Relaxed structures: amorphous SiO2/HfO2 with an oxide layer of 50% Pr and 50% Ta

Each slab has the added oxide between SiO2 below and HfO2 above. Learned potentials melted, quenched and relaxed it. DFT then relaxed only its middle, for up to 12 steps.

A slab (Hf24O112Pr4Si24Ta4), relaxed in r2SCAN:
168
Lattice="10.5 0 0 0 10.5 0 0 0 30" pbc="T T F"
O 4.412 6.795 5.456
O 7.144 5.593 5.557
O 6.762 8.245 5.595
O 9.366 8.758 5.604
O 7.743 0.365 5.79
O 1.712 7.989 5.786
O 9.973 4.476 6.038
O 1.966 5.513 5.992
Si 6.051 6.814 5.971
Si 2.872 6.86 6.176
Si 7.913 9.271 6.184
O 7.751 3.126 6.335
Si 8.308 4.665 6.361
Si 0.274 8.526 6.424
O 5.55 1.588 6.465
Si 7.18 1.645 6.665
Si 0.908 4.649 6.898
O 0.64 10.018 6.915
O 3.124 0.401 7.016
O 1.903 3.441 7.421
Si 4.538 0.977 7.583
O 5.881 6.712 7.583
O 10.245 7.582 7.623
O 8.402 5.485 7.758
O 3.268 7.054 7.754
O 7.734 9.245 7.833
Si 1.796 0.036 7.886
O 4.245 4.676 7.958
O 7.498 1.3 8.243
O 0.429 5.288 8.33
Si 4.544 6.226 8.341
Si 3.195 3.532 8.433
Si 9.655 6.299 8.409
O 5.365 10.351 8.434
O 4.045 2.17 8.541
O 1.057 1.199 8.781
Si 6.973 10.341 8.792
O 2.264 9.379 8.932
O 2.428 3.347 9.893
O 4.872 6.305 9.915
O 9.229 6.6 9.89
Si 1.655 1.917 10.192
O 7.225 10.437 10.371
Si 2.127 9.617 10.522
O 2.558 0.675 10.739
O 0.62 9.273 11.084
O 7.135 5.925 11.431
Si 5.592 6.5 11.359
Si 8.62 6.671 11.358
O 3.08 8.661 11.399
O 0.699 2.21 11.473
O 4.875 0.01 11.572
Si 6.398 0.487 11.646
O 8.252 8.22 11.566
O 5.582 8.062 11.725
O 6.273 2.083 11.937
Si 4.418 9.087 12.215
O 9.846 6.247 12.347
O 4.62 5.781 12.438
Si 0.381 9.364 12.692
Si 7.988 8.909 13
O 7.025 10.264 12.974
O 1.216 0.189 13.149
Si 0.658 1.809 13.079
O 1.983 5.731 13.195
O 9.417 9.61 13.253
Ta 5.322 2.691 13.5
Si 0.514 6.431 13.525
O 0.958 8.065 13.513
Si 3.539 5.557 13.638
O 9.731 2.178 13.664
O 4.244 9.183 13.79
O 3.874 3.93 13.854
O 1.724 2.468 14.131
O 7.352 7.947 14.087
O 4.566 1.393 14.499
O 6.605 3.281 14.59
O 10.337 5.915 14.86
O 3.878 6.274 15.029
Pr 2.392 9.803 15.291
Pr 6.157 9.754 15.471
O 0.31 0.481 15.608
Hf 2.989 2.897 15.708
Pr 10.139 2.854 15.818
Pr 8.31 6.537 15.961
O 8.609 9.116 15.979
O 6.126 5.426 16.258
O 4.148 8.603 16.388
O 6.657 1.463 16.585
O 1.757 4.136 16.573
O 8.31 4.082 16.564
O 4.557 3.469 16.73
Ta 6.502 3.478 16.664
Ta 4.76 6.841 16.739
O 2.539 1.325 16.816
O 6.476 7.894 16.784
O 0.999 8.676 16.801
Ta 9.914 10.021 16.881
O 9.142 1.303 17.377
O 3.17 6.506 17.943
O 8.554 6.778 18.305
Hf 7.332 1.029 18.544
Hf 1.856 4.789 18.534
O 8.446 9.709 18.528
O 5.935 9.958 18.532
O 0.845 2.926 18.593
O 6.494 3.005 18.596
O 0.702 6.411 18.596
O 5.624 6.623 18.588
Hf 1.856 8.208 18.731
O 3.047 9.899 18.705
O 0.509 10.115 18.66
Hf 1.976 1.141 18.834
Hf 7.147 8.095 18.886
O 3.565 4.476 19.613
O 3.625 1.553 19.848
O 8.842 4.566 19.992
Hf 9.701 6.36 20.008
Hf 4.604 9.929 20.046
O 8.763 1.318 20.052
Hf 5.062 3.025 20.102
Hf 4.503 6.31 20.144
Hf 9.98 2.992 20.152
O 3.403 8.006 20.17
Hf 9.713 9.891 20.206
O 0.701 8.287 20.45
O 6.049 1.173 20.503
O 0.868 4.698 20.509
O 8.616 8.127 20.453
O 0.831 1.195 20.602
O 5.922 8.258 20.566
O 5.882 4.781 20.669
O 4.853 2.967 22.221
O 10.107 2.966 22.197
O 4.853 6.466 22.22
O 10.106 6.464 22.197
O 4.852 9.966 22.221
O 10.106 9.965 22.197
O 2.135 2.959 22.406
O 7.38 2.968 22.405
O 2.134 6.461 22.404
O 7.379 6.465 22.405
O 2.135 9.961 22.407
O 7.378 9.966 22.407
Hf 1.021 1.21 22.685
Hf 6.265 1.217 22.702
Hf 1.021 4.71 22.682
Hf 6.265 4.716 22.703
Hf 1.02 8.211 22.682
Hf 6.265 8.215 22.703
Hf 3.6 2.959 23.804
Hf 8.857 2.965 23.785
Hf 3.599 6.46 23.802
Hf 8.857 6.464 23.785
Hf 3.601 9.96 23.804
Hf 8.856 9.964 23.785
O 2.452 1.21 24.225
O 4.896 1.214 24.177
O 7.709 1.218 24.22
O 10.148 1.215 24.153
O 2.453 4.71 24.22
O 4.896 4.714 24.178
O 7.711 4.717 24.221
O 10.151 4.712 24.153
O 2.453 8.21 24.22
O 4.896 8.211 24.177
O 7.711 8.215 24.219
O 10.15 8.215 24.152

A slab (Hf24O112Pr4Si24Ta4), relaxed in r2SCAN:
168
Lattice="10.5 0 0 0 10.5 0 0 0 29" pbc="T T F"
O 4.008 6.889 5.072
O 0.987 2.714 5.21
O 1.86 5.415 5.199
O 1.375 8.033 5.256
O 0.278 0.039 5.403
O 5.607 4.732 5.443
O 6.736 7.254 5.457
O 9.162 8.438 5.61
Si 2.464 6.873 5.669
O 5.872 1.86 5.793
Si 0.933 4.253 5.832
Si 5.41 6.345 5.767
O 9.908 4.815 5.938
Si 0.179 8.973 5.909
Si 1.073 1.298 6.062
O 6.916 9.828 6.056
Si 7.649 8.38 6.248
O 2.594 0.757 6.283
Si 6.163 3.413 6.26
O 7.766 3.491 6.279
Si 6.219 0.589 6.79
Si 8.824 4.387 7.078
O 2.664 7.051 7.289
O 1.383 4.031 7.361
O 5.21 6.527 7.365
O 4.829 0.07 7.486
O 0.377 8.959 7.508
O 0.527 1.597 7.592
Si 3.307 0.58 7.738
O 5.564 3.476 7.761
O 8.032 5.595 7.758
O 7.292 1.156 7.903
O 7.77 8.082 7.858
Si 3.836 6.4 8.216
Si 0.557 3.048 8.34
O 9.531 3.603 8.318
O 3.46 4.846 8.339
O 3.392 2.081 8.361
Si 4.21 3.451 8.624
O 2.446 10.055 8.7
Si 7.895 6.815 8.851
Si 0.751 9.675 8.878
O 9.812 0.022 9.138
Si 8.285 0.684 9.181
O 3.78 7.144 9.588
O 1.289 3 9.796
O 9.29 6.832 9.802
O 6.749 6.769 9.973
O 7.343 10.162 10.039
O 8.474 2.016 10.066
O 0.813 8.61 10.098
O 4.054 3.391 10.267
Si 2.565 2.981 10.837
Si 0 7.4 10.79
O 1.005 6.131 11.1
O 5.024 0.006 11.346
Pr 4.633 8.031 11.322
Si 6.682 10.357 11.51
O 2.696 1.569 11.606
Si 8.058 2.494 11.553
O 7.365 3.917 11.582
Pr 7.808 6.079 11.944
O 2.246 4.017 12.052
O 7.189 1.235 12.174
O 9.866 7.722 12.224
O 6.81 8.923 12.25
Si 1.796 5.554 12.385
O 9.405 2.563 12.471
O 3.165 6.488 12.59
O 2.933 9.4 12.747
Ta 3.74 0.485 12.807
O 5.634 6.529 13.039
Si 4.254 6.154 13.825
O 1.176 5.412 13.861
O 5.236 0.052 13.996
Si 9.523 2.674 14.072
O 8.362 6.647 14.171
O 0.563 2.659 14.447
O 3.947 4.723 14.404
O 3.357 1.667 14.453
O 8.725 3.999 14.616
Pr 10.49 7.903 14.593
Pr 6.556 8.394 14.57
Hf 2.308 3.538 14.709
O 8.739 1.486 14.83
O 4.147 7.395 14.911
O 8.622 9.144 15.063
Ta 8.348 5.486 15.7
Ta 4.801 0.844 15.794
O 5.713 2.439 15.958
O 6.645 6.404 16.012
O 3.534 9.68 16.079
Hf 8.719 0.217 16.217
Si 3.419 8.079 16.238
O 0.207 9.934 16.232
O 6.346 10.117 16.202
O 9.91 6.309 16.27
O 1.921 7.434 16.331
O 2.148 3.544 16.599
O 7.768 4.706 17.469
O 4.411 7.691 17.529
O 4.85 1.018 17.788
O 7.457 1.057 17.843
O 9.929 1.231 17.765
O 5.034 4.571 17.837
Hf 6.239 6.234 18.012
Hf 0.756 6.603 18.01
O 7.06 8.158 18.049
O 9.926 8.233 18.008
O 1.965 0.904 18.081
Hf 1.085 2.769 18.139
Hf 6.052 2.763 18.064
O 0.041 4.63 18.063
Ta 0.768 10.028 18.068
Hf 6.165 9.944 18.343
O 1.911 8.632 18.712
O 2.485 6.136 18.999
O 7.671 2.99 19.403
Hf 8.975 4.587 19.372
Hf 8.77 1.234 19.485
O 2.296 3.288 19.482
Hf 3.757 4.521 19.474
O 7.672 6.218 19.507
Hf 3.605 7.918 19.483
Hf 8.616 8.065 19.48
O 7.674 9.936 19.738
O 5.081 2.975 19.832
O 4.974 6.378 19.837
O 10.19 6.451 19.844
O 4.864 9.488 19.771
O 10.279 10.1 19.79
O 10.172 2.807 19.865
O 3.798 1.11 21.546
O 9.049 1.113 21.535
O 3.798 4.609 21.546
O 9.052 4.615 21.532
O 3.794 8.117 21.547
O 9.048 8.123 21.532
O 1.08 1.114 21.737
O 6.326 1.111 21.74
O 1.081 4.611 21.734
O 6.326 4.614 21.732
O 1.078 8.115 21.739
O 6.324 8.114 21.733
Hf 5.213 2.862 22.026
Hf 10.466 2.862 22.017
Hf 5.212 6.363 22.027
Hf 10.467 6.363 22.015
Hf 5.21 9.863 22.029
Hf 10.464 9.866 22.02
Hf 2.55 1.111 23.132
Hf 7.804 1.112 23.122
Hf 2.549 4.609 23.13
Hf 7.803 4.614 23.117
Hf 2.548 8.112 23.133
Hf 7.801 8.114 23.118
O 3.846 2.858 23.502
O 6.657 2.866 23.548
O 9.097 2.864 23.488
O 1.405 6.36 23.548
O 3.847 6.361 23.502
O 6.658 6.365 23.546
O 9.099 6.366 23.485
O 3.846 9.862 23.508
O 9.098 9.866 23.495
O 1.402 2.863 23.553
O 1.402 9.864 23.553
O 6.656 9.861 23.551

A slab (Hf24O112Pr4Si24Ta4), relaxed in r2SCAN:
168
Lattice="10.5 0 0 0 10.5 0 0 0 30" pbc="T T F"
O 7.545 0.778 5.391
O 10.329 0.141 5.507
O 1.851 8.677 5.618
O 4.796 1.503 5.734
O 2.401 5.958 5.836
O 2.276 0.732 5.884
O 6.737 3.185 5.902
Si 8.825 0.057 6.119
Si 6.364 1.635 6.147
O 4.416 7.71 6.12
O 8.548 8.969 6.114
Si 1.202 10.078 6.212
O 6.147 5.694 6.314
Si 2.773 7.508 6.272
O 2.776 3.269 6.394
Si 3.366 1.736 6.501
Si 2.027 4.667 6.804
O 0.393 4.509 6.85
Si 6.69 4.343 7.015
O 9.346 6.672 7.055
Si 5.548 6.995 7.076
Si 8.456 7.984 7.38
O 8.212 4.478 7.558
O 6.854 7.806 7.588
O 8.913 0.657 7.651
O 6.475 1.238 7.73
Si 9.656 5.201 7.666
O 0.888 9.844 7.802
O 2.497 7.604 7.871
O 3.584 1.217 8.017
O 5.593 3.934 8.157
O 2.55 5.073 8.292
O 4.798 6.534 8.436
Si 7.773 1.135 8.713
O 9.142 8.653 8.684
Si 3.217 6.475 8.782
Si 0.05 9.358 9.104
O 10.115 5.268 9.213
O 8.338 2.524 9.263
Si 3.687 1.168 9.632
Si 5.454 3.647 9.76
O 7.511 0.095 9.929
O 10.071 0.232 9.917
O 4.898 2.184 9.91
O 0.752 8.57 10.346
O 2.295 1.616 10.392
O 3.011 6.628 10.386
O 4.347 4.523 10.534
O 4.217 10.371 10.468
Si 8.271 2.94 10.819
O 6.776 3.687 10.788
Si 10.432 5.054 10.772
Si 8.793 0.183 10.957
O 1.5 4.658 10.988
Si 3.022 5.215 11.21
O 9.454 3.884 11.276
O 8.57 1.609 11.704
O 9.983 6.296 11.688
Si 0.336 9.105 11.867
O 9.206 9.451 11.92
Si 4.702 0.222 12.039
Si 1.982 1.296 11.988
O 1.119 10.464 12.203
O 5.891 1.237 12.257
O 3.421 1.065 12.679
O 1.333 2.524 12.822
O 3.352 4.958 12.779
O 4.74 9.285 12.819
O 6.889 5.463 12.982
O 0.653 8.047 13.042
Pr 5.629 3.423 13.135
Si 10.338 6.645 13.245
O 0.738 5.46 13.859
Hf 2.021 3.917 13.98
O 9.007 6.952 14.154
O 7.285 2.39 14.351
Si 4.913 9.113 14.427
Ta 7.119 6.377 14.524
O 6.063 7.934 14.594
O 3.851 3.052 14.777
O 5.208 0.077 15.04
O 3.614 8.57 15.25
O 6.172 4.9 15.41
O 7.957 10.152 15.427
Ta 7.936 1.462 15.742
O 9.869 1.441 15.92
O 1.455 3.708 15.916
Hf 4.445 1.606 16.041
O 0.831 8.708 16.176
O 7.901 6.471 16.45
Pr 9.095 8.578 16.546
O 2.895 0.498 16.595
O 8.452 3.396 16.813
Ta 2.542 8.816 16.827
O 6.421 1.484 17.026
Hf 10.465 2.948 16.978
Hf 6.992 4.832 17.258
O 2.688 7.105 17.497
Pr 2.919 4.823 17.666
O 3.867 2.623 17.784
O 0.433 4.902 18.047
O 5.253 5.735 18.04
O 4.072 9.514 18.29
O 1.048 2.022 18.38
O 8.053 10.129 18.523
Hf 2.913 0.917 18.641
O 1.57 9.672 18.592
O 6.365 3.396 18.815
O 8.208 5.29 18.933
O 9.248 7.696 18.945
Hf 6.944 1.299 19.088
Ta 10.034 5.925 19.285
O 4.893 1.024 19.493
O 8.793 2.247 19.511
Hf 5.032 6.346 19.884
O 6.338 7.934 19.959
O 3.663 4.804 20.078
O 0.91 6.847 20.15
Hf 8.251 9.03 20.136
Hf 4.81 9.415 20.131
O 2.785 2.253 20.327
Hf 4.672 3.005 20.316
Hf 7.842 3.822 20.348
O 3.554 7.726 20.273
Hf 1.572 8.715 20.305
Pr 0.475 2.195 20.568
O 9.872 4.663 20.775
O 10.103 9.972 20.789
O 2.951 10.182 20.824
O 6.695 10.284 20.761
O 6.318 5.12 20.902
O 6.53 2.361 20.951
O 1.247 3.657 22.466
O 4.748 3.657 22.464
O 8.251 3.659 22.462
O 1.24 8.908 22.459
O 4.749 8.907 22.459
O 8.259 8.909 22.459
O 1.247 0.935 22.653
O 4.749 0.932 22.655
O 8.25 0.935 22.65
O 1.246 6.183 22.655
O 4.747 6.182 22.656
O 8.248 6.184 22.651
Hf 2.995 5.067 22.949
Hf 6.498 5.068 22.946
Hf 9.996 5.066 22.946
Hf 2.996 10.321 22.942
Hf 6.501 10.32 22.94
Hf 9.998 10.316 22.944
Hf 1.247 2.401 24.048
Hf 4.749 2.404 24.045
Hf 8.25 2.402 24.044
Hf 1.245 7.655 24.043
Hf 4.748 7.654 24.042
Hf 8.25 7.654 24.042
O 2.998 3.697 24.421
O 6.5 3.696 24.417
O 9.994 3.694 24.42
O 2.994 8.947 24.41
O 6.501 8.947 24.41
O 9.999 8.946 24.422
O 2.998 1.255 24.47
O 6.499 1.255 24.468
O 9.998 1.251 24.471
O 2.996 6.508 24.471
O 6.498 6.506 24.469
O 9.995 6.503 24.471

A slab (Hf24O112Pr4Si24Ta4), relaxed in r2SCAN:
168
Lattice="10.5 0 0 0 10.5 0 0 0 29" pbc="T T F"
O 3.939 5.173 5.097
O 6.318 6.711 5.074
O 1.421 1.264 5.328
O 8.316 8.392 5.253
O 9.181 1.003 5.394
O 1.202 4.577 5.393
O 3.978 0.631 5.529
O 0.269 9.429 5.529
O 8.992 4.563 5.591
O 10.44 6.802 5.601
O 5.67 9.144 5.561
O 6.534 1.057 5.753
Si 5.37 5.598 5.766
Si 6.825 8.054 5.836
Si 0.126 0.5 5.912
O 6.305 4.277 5.922
Si 2.709 4.539 5.985
Si 9.786 8.22 5.959
Si 10.389 5.257 6.073
Si 5.329 0.082 6.203
Si 2.78 1.459 6.197
O 3.137 3.019 6.282
Si 7.97 1.132 6.476
Si 7.769 4.099 6.581
O 8.038 2.604 7.111
O 4.993 6.322 7.167
O 2.613 5.385 7.369
O 0.086 0.824 7.524
O 7.034 8.044 7.465
O 9.595 8.329 7.575
O 8.042 10.459 7.588
O 2.591 0.856 7.698
O 10.423 5.112 7.708
O 5.168 0.045 7.826
O 7.86 4.992 7.93
Si 3.793 6.082 8.21
Si 8.206 8.943 8.153
Si 1.27 0.757 8.625
Si 9.235 4.966 8.8
O 3.067 7.501 8.768
O 1.302 9.682 9.135
O 4.277 5.179 9.42
Si 5.136 10.219 9.412
O 9.374 3.599 9.66
Si 2.521 8.732 9.682
O 8.501 8.991 9.738
O 6.049 8.935 9.839
O 1.259 1.796 9.855
O 8.995 6.164 9.882
O 3.67 9.845 9.922
O 5.698 0.948 10.304
O 6.534 5.292 10.682
Si 7.326 8.811 10.814
Si 4.912 5.545 10.882
Si 7.943 5.906 11.106
Si 8.966 3.231 11.189
O 4.668 7.105 11.217
O 1.95 8.279 11.184
O 7.761 2.171 11.257
Si 1.149 1.828 11.481
Si 6.601 1.116 11.636
O 7.644 7.452 11.713
O 10.223 2.493 11.883
O 8.648 4.665 11.945
O 7.29 10.044 11.916
O 1.296 0.294 11.983
O 4.192 4.747 12.065
Si 1.086 9.224 12.225
O 2.253 2.697 12.284
O 10.081 8.835 12.485
O 5.874 1.495 12.976
Pr 3.534 6.728 13.098
Si 2.284 3.449 13.73
O 1.914 8.904 13.663
O 1.877 5.033 13.751
Pr 8.379 9.034 13.956
O 5.49 5.889 14.22
O 8.507 5.874 14.358
O 4.761 8.422 14.359
O 0.899 2.904 14.581
O 9.404 0.661 14.704
O 3.487 3.044 14.704
Pr 5.429 1.963 15.092
Ta 6.902 5.685 15.249
Pr 0.088 5.327 15.266
O 10.186 8.031 15.314
O 6.776 10.315 15.356
Ta 1.325 8.796 15.461
Ta 10.436 1.726 15.724
O 6.874 3.785 15.713
O 2.314 7.213 15.768
O 1.33 0.244 15.9
O 7.074 7.585 15.851
Ta 5.468 9.044 15.888
O 9.49 3.41 16.245
O 4.153 10.494 16.255
O 6.73 5.582 17.436
O 4.422 8.186 17.427
O 9.567 1.289 17.493
O 1.454 2.202 17.454
O 1.394 5.309 17.476
O 9.212 5.706 17.511
Hf 2.687 0.483 17.606
O 6.905 1.888 17.605
Hf 7.877 3.768 17.555
O 1.782 8.957 17.555
O 4.017 2.177 17.675
O 3.962 5.36 17.686
Hf 2.719 7.043 17.828
O 9.25 8.961 17.77
O 6.704 9.09 17.765
Hf 7.909 7.316 17.964
Hf 7.929 0.17 18.097
Hf 2.693 3.758 18.081
Hf 10.496 5.447 19.098
O 1.234 0.275 19.217
Hf 0.095 1.974 19.162
Hf 5.415 1.986 19.162
O 6.465 3.763 19.215
Hf 5.36 5.472 19.156
O 1.176 7.169 19.228
Hf 5.248 8.924 19.21
Hf 0.196 8.992 19.164
O 9.183 3.635 19.337
O 3.912 0.084 19.36
O 6.482 7.191 19.416
O 6.458 0.256 19.541
O 1.24 3.721 19.501
O 3.89 7.206 19.639
O 9.172 7.15 19.634
O 9.194 0.239 19.695
O 3.96 3.724 19.683
O 5.06 1.938 21.274
O 10.31 1.937 21.271
O 5.061 5.443 21.273
O 10.31 5.447 21.269
O 5.061 8.944 21.273
O 10.312 8.944 21.27
O 2.533 1.947 21.467
O 7.782 1.948 21.467
O 2.533 5.447 21.468
O 7.782 5.447 21.465
O 2.533 8.946 21.466
O 7.784 8.945 21.466
Hf 3.649 0.197 21.756
Hf 8.899 0.197 21.754
Hf 3.647 3.697 21.76
Hf 8.896 3.699 21.756
Hf 3.648 7.198 21.757
Hf 8.899 7.197 21.754
Hf 1.062 1.944 22.856
Hf 6.313 1.944 22.858
Hf 1.062 5.446 22.855
Hf 6.313 5.446 22.858
Hf 1.062 8.945 22.855
Hf 6.314 8.945 22.857
O 5.02 0.197 23.229
O 10.269 0.197 23.227
O 5.02 3.696 23.231
O 10.27 3.698 23.225
O 5.02 7.2 23.229
O 10.269 7.198 23.227
O 2.21 0.196 23.28
O 7.461 0.196 23.28
O 2.21 3.696 23.283
O 7.461 3.698 23.283
O 2.21 7.196 23.281
O 7.462 7.194 23.282

A slab (Hf24O112Pr4Si24Ta4), relaxed in r2SCAN:
168
Lattice="10.5 0 0 0 10.5 0 0 0 30" pbc="T T F"
O 1.486 5.811 5.402
O 1.448 0.438 5.696
O 2.027 2.975 5.658
O 0.643 8.482 5.759
O 9.312 0.175 6.077
O 3.98 1.221 6.073
Si 1.259 4.335 6.115
O 6.756 0.891 6.239
O 10.128 4.132 6.155
Si 1.515 7.2 6.311
O 5.111 9.277 6.32
Si 0.287 9.986 6.318
Si 2.407 1.551 6.392
O 3.102 7.544 6.525
Si 5.26 0.381 6.644
Si 8.188 0.898 7.051
Si 4.492 8.036 7.203
O 7.865 5.227 7.332
O 8.543 2.497 7.378
Si 9.067 4.085 7.41
O 5.612 6.841 7.399
O 1.867 4.511 7.619
O 0.76 6.857 7.717
O 0.387 9.993 7.941
O 2.063 1.444 8.022
O 5.217 0.581 8.245
Si 6.961 6.324 8.197
O 8.077 10.421 8.396
Si 0.943 5.465 8.539
O 7.754 7.709 8.63
O 10.018 4.666 8.661
O 4.125 8.691 8.66
Si 0.948 0.635 8.942
Si 7.723 9.162 9.337
Si 4.861 9.972 9.353
O 6.598 5.524 9.563
O 10.438 1.602 9.771
O 6.254 9.362 9.925
O 1.432 5.664 10.067
O 1.714 10.427 10.158
O 1.068 8.046 10.495
O 8.773 9.183 10.563
O 4.216 0.111 10.664
O 1.861 3.12 10.832
Si 0.486 2.418 11.116
Si 0.69 6.637 11.135
Si 6.347 5.301 11.154
O 9.583 6.498 11.155
Si 1.385 9.374 11.277
O 9.779 3.455 11.495
O 4.817 5.258 11.554
O 7.213 4.016 11.748
O 7.009 6.581 11.979
Si 9.005 9.49 12.113
Si 3.963 10.323 12.237
Pr 2.834 4.519 12.305
O 2.633 9.273 12.278
O 0.134 9.527 12.338
Si 8.565 6.65 12.424
O 8.247 0.346 12.513
O 0.735 1.486 12.451
Si 8.624 3.85 12.542
O 1.33 6.431 12.591
O 3.403 1.24 12.836
O 8.723 8.153 13.042
O 5.059 9.496 13.017
O 8.904 5.301 13.318
Si 1.949 1.584 13.575
O 8.659 2.752 13.754
Si 8.055 1.19 13.915
O 1.999 3.102 14.14
O 6.484 1.433 14.204
Pr 5.023 7.545 14.198
O 3.814 5.454 14.385
Pr 1.135 8.249 14.402
O 1.738 0.303 14.595
O 8.909 0.365 14.99
O 7.032 7.325 15.147
O 3.205 8.556 15.298
O 10.014 6.856 15.385
O 4.582 2.907 15.477
Si 5.633 1.663 15.587
O 4.699 0.311 15.752
Pr 10.053 4.165 15.933
Ta 3.59 4.487 15.977
Ta 2.934 10.347 16.23
Ta 8.426 7.1 16.308
O 1.764 5.085 16.422
O 8.148 5.226 16.608
O 0.922 9.358 16.573
Hf 9.691 0.124 16.81
O 6.716 1.812 16.76
O 10.392 1.976 16.826
O 2.47 1.536 16.869
O 4.894 5.293 16.918
O 8.304 8.95 17.014
O 3.204 9.822 18.075
O 2.827 3.751 18.328
O 0.189 3.944 18.292
O 0.244 7.074 18.312
O 8.408 0.509 18.4
Hf 1.312 2.173 18.428
Hf 6.611 5.255 18.44
O 8.068 6.955 18.361
O 5.664 7.242 18.393
O 5.798 0.1 18.51
O 5.554 3.405 18.464
O 7.956 3.5 18.524
O 2.793 7.111 18.478
O 0.562 0.167 18.611
Hf 1.542 5.474 18.718
Hf 1.436 8.73 18.695
Hf 6.82 8.841 18.702
Ta 6.719 1.876 18.773
Hf 4.144 0.015 19.896
Hf 4.087 3.554 19.909
Hf 4.199 7.113 19.913
Hf 9.374 7.072 19.941
Hf 9.322 3.755 19.957
O 5.223 5.321 19.981
Hf 9.54 0.231 20.053
O 2.673 1.774 20.08
O 10.454 2.064 20.098
O 10.469 8.825 20.15
O 5.252 1.785 20.195
O 0.029 5.427 20.246
O 5.262 8.858 20.236
O 7.907 5.386 20.329
O 7.973 8.887 20.316
O 7.887 1.808 20.421
O 2.727 5.327 20.398
O 2.68 8.919 20.39
O 3.81 0.108 22.044
O 9.057 0.117 22.032
O 3.814 3.61 22.041
O 9.059 3.615 22.035
O 3.815 7.102 22.047
O 9.062 7.111 22.036
O 1.284 0.103 22.228
O 6.53 0.118 22.236
O 1.284 3.602 22.23
O 6.532 3.619 22.241
O 1.288 7.101 22.235
O 6.532 7.114 22.239
Hf 2.4 1.854 22.521
Hf 7.646 1.867 22.52
Hf 2.402 5.351 22.525
Hf 7.648 5.366 22.525
Hf 2.4 8.854 22.526
Hf 7.645 8.867 22.519
Hf 5.062 0.113 23.629
Hf 10.31 0.105 23.616
Hf 5.061 3.613 23.631
Hf 10.312 3.603 23.619
Hf 5.063 7.11 23.634
Hf 10.312 7.103 23.62
O 0.96 1.851 24.043
O 3.767 1.862 23.998
O 9.018 1.863 23.992
O 0.957 5.35 24.044
O 3.764 5.354 24.007
O 9.016 5.361 23.998
O 0.955 8.853 24.043
O 3.764 8.86 24.005
O 6.207 8.864 24.049
O 9.015 8.866 23.99
O 6.21 1.864 24.051
O 6.21 5.366 24.057
